Relaxed structures from a DFT study of these cases:
- the sublimation Al2(C7H10NO)2(Me)4(s) → Al2(C7H10NO)2(Me)4(g) (C7H10NO has SMILES [O-]N=C1CC2CCC1C2); molecular crystal, 2 formula units per primitive cell
- the sublimation 1/2 Al2(C7H10NO)2(Me)4(s) → AlC9H16NO(g) (C7H10NO has SMILES [O-]N=C1CC2CCC1C2); molecular crystal, 2 formula units per primitive cell
- solid Al2(C7H10NO)2(Me)4 (C7H10NO has SMILES [O-]N=C1CC2CCC1C2); molecular crystal, 2 formula units per primitive cell
- gaseous Al2(C7H10NO)2(Me)4 (C7H10NO has SMILES [O-]N=C1CC2CCC1C2); 2 formula units per primitive cell
- gaseous AlC9H16NO, the monomer of Al2(C7H10NO)2(Me)4 (C7H10NO has SMILES [O-]N=C1CC2CCC1C2); 2 formula units per primitive cell

They can include metastable forms, forms that only their symmetry keeps from distorting, and reference structures, such as a clean host or a free molecule. Many lattices were held, and may come from another functional.

The crystal (AlC9H16NO), relaxed in rev-vdW-DF2 with the lattice free:
{"group": "C2/c", "cell": {"a": 19.213, "b": 8.191, "c": 12.536, "beta": 90.1}, "sites": [["Al", "8f", 0.0294, 0.3107, 0.9486], ["C", "8f", 0.0558, 0.2192, 0.6173], ["C", "8f", 0.0898, 0.3957, 0.3352], ["C", "8f", 0.0925, 0.2184, 0.3047], ["C", "8f", 0.1181, 0.1873, 0.9462], ["C", "8f", 0.1583, 0.472, 0.3057], ["C", "8f", 0.169, 0.2016, 0.2692], ["C", "8f", 0.1799, 0.3645, 0.2098], ["C", "8f", 0.2085, 0.4091, 0.3944], ["C", "8f", 0.2158, 0.2236, 0.3686], ["H", "8f", 0.056, 0.0843, 0.6162], ["H", "8f", 0.057, 0.1978, 0.2366], ["H", "8f", 0.0601, 0.2561, 0.7018], ["H", "8f", 0.0766, 0.1376, 0.3705], ["H", "8f", 0.104, 0.2606, 0.5773], ["H", "8f", 0.1149, 0.0815, 0.0007], ["H", "8f", 0.1292, 0.1379, 0.866], ["H", "8f", 0.1451, 0.3796, 0.1408], ["H", "8f", 0.1578, 0.3952, 0.7949], ["H", "8f", 0.1639, 0.2591, 0.9711], ["H", "8f", 0.1789, 0.0897, 0.2233], ["H", "8f", 0.1878, 0.4329, 0.4747], ["H", "8f", 0.1989, 0.1449, 0.4347], ["H", "8f", 0.2297, 0.3073, 0.6495], ["H", "8f", 0.2344, 0.3853, 0.1858], ["H", "8f", 0.2412, 0.0269, 0.6116], ["N", "8f", 0.0411, 0.4686, 0.387], ["O", "8f", 0.0172, 0.3727, 0.0871]]}

A free molecule (2 Al, 18 C, 32 H, 2 N and 2 O atoms), relaxed in rev-vdW-DF2:
56
pbc="F F F"
H -3.063 -0.177 -2.151
H -2.077 -0.081 -3.621
H 3.063 0.177 2.151
H 2.077 0.081 3.621
H -3.069 4.192 -1.447
H -2.796 2.79 -0.39
H 3.069 -4.192 1.447
H 2.796 -2.79 0.39
H -4.59 1.626 -1.509
H -4.859 3.071 -2.504
H 4.59 -1.626 1.509
H 4.859 -3.071 2.504
H -2.715 3.698 -4.013
H -1.61 2.366 -4.497
H 2.715 -3.698 4.013
H 1.61 -2.366 4.497
H -0.81 3.389 -2.138
H 0.81 -3.389 2.138
H -4.071 1.387 -4.172
H 4.071 -1.387 4.172
H -0.287 3.675 0.411
H 1.008 4.031 -0.757
H 1.403 3.704 0.934
H 3.51 1.032 -0.436
H 2.783 1.082 -2.047
H 2.596 -0.368 -1.05
H 0.287 -3.675 -0.411
H -1.008 -4.031 0.757
H -1.403 -3.704 -0.934
H -3.51 -1.032 0.436
H -2.783 -1.082 2.047
H -2.596 0.368 1.05
O 0.504 0.633 1.312
O -0.504 -0.633 -1.312
C -1.452 1.277 -2.084
C 1.452 -1.277 2.084
N -0.52 0.761 -1.364
N 0.52 -0.761 1.364
C -2.531 0.524 -2.815
C 2.531 -0.524 2.815
C -2.924 3.101 -1.436
C 2.924 -3.101 1.436
C -4.092 2.361 -2.16
C 4.092 -2.361 2.16
C -2.307 2.718 -3.72
C 2.307 -2.718 3.72
C -1.681 2.746 -2.304
C 1.681 -2.746 2.304
C -3.393 1.682 -3.36
C 3.393 -1.682 3.36
C 0.737 3.4 0.107
C 2.616 0.736 -1.012
C -0.737 -3.4 -0.107
C -2.616 -0.736 1.012
Al 0.957 1.472 -0.239
Al -0.957 -1.472 0.239

A free molecule (1 Al, 9 C, 16 H, 1 N and 1 O atoms), relaxed in rev-vdW-DF2:
28
pbc="F F F"
H -1.215 -2.898 3.421
H -2.954 -3.224 3.221
H -2.422 -1.97 4.342
H -3.64 1.042 1.506
H -4.745 -0.238 2.077
H -4.155 -0.223 0.394
H 1.902 -0.57 0.67
H 1.372 -1.728 -0.562
H 1.566 2.977 -1.95
H 1.05 2.641 -0.282
H 3.125 1.46 0.089
H 3.608 1.861 -1.571
H 1.951 0.812 -3.413
H 1.06 -0.69 -2.987
H -0.398 1.439 -2.231
H 3.371 -0.619 -1.651
N -0.855 0.045 0.01
O -0.801 -0.928 1.063
C 0.267 0.122 -0.599
Al -2.309 -1.099 1.928
C -2.206 -2.425 3.361
C -3.871 -0.034 1.442
C 1.547 -0.654 -0.369
C 1.452 2.182 -1.196
C 2.799 1.427 -0.962
C 1.505 0.235 -2.588
C 0.513 1.072 -1.744
C 2.483 -0.016 -1.418

A free molecule (1 Al, 9 C, 16 H, 1 N and 1 O atoms), relaxed in rev-vdW-DF2:
28
pbc="F F F"
H 2.521 -0.577 2.699
H 3.871 -1.679 2.365
H 2.309 -2.336 2.862
H 1.901 -3.192 -1.681
H 1.903 -4.16 -0.187
H 3.427 -3.581 -0.864
H 0.6 2.304 -0.779
H 0.227 1.386 -2.248
H -2.933 0.875 1.473
H -1.214 1.047 1.889
H -1.165 3.146 0.695
H -2.894 2.947 0.349
H -3.411 0.754 -1.117
H -2.121 0.146 -2.211
H -1.834 -0.992 0.209
H -1.859 2.786 -1.914
N 0.812 -0.461 -0.137
O 2.116 -0.082 -0.553
C -0.17 0.299 -0.437
Al 2.24 -1.66 0.371
C 2.781 -1.549 2.251
C 2.374 -3.301 -0.692
C -0.114 1.588 -1.217
C -1.935 1.087 1.06
C -1.915 2.447 0.293
C -2.323 0.676 -1.267
C -1.602 0.049 -0.049
C -1.592 2.033 -1.161
